Relaxed structures from a DFT study of Hf4Al3 (P6/mmm)

They can include metastable forms and reference structures, such as a clean host or a free molecule. Learned potentials proposed many of the starting structures, and made any amorphous part.

A crystal (Hf4Al3), relaxed in rev-vdW-DF2:
{"group": "P6/mmm", "cell": {"a": 5.336, "c": 5.389}, "sites": [["Al", "3f", 0, 0.5, 0], ["Hf", "2d", "1/3", "2/3", 0.5], ["Hf", "2e", 0, 0, 0.2592]]}
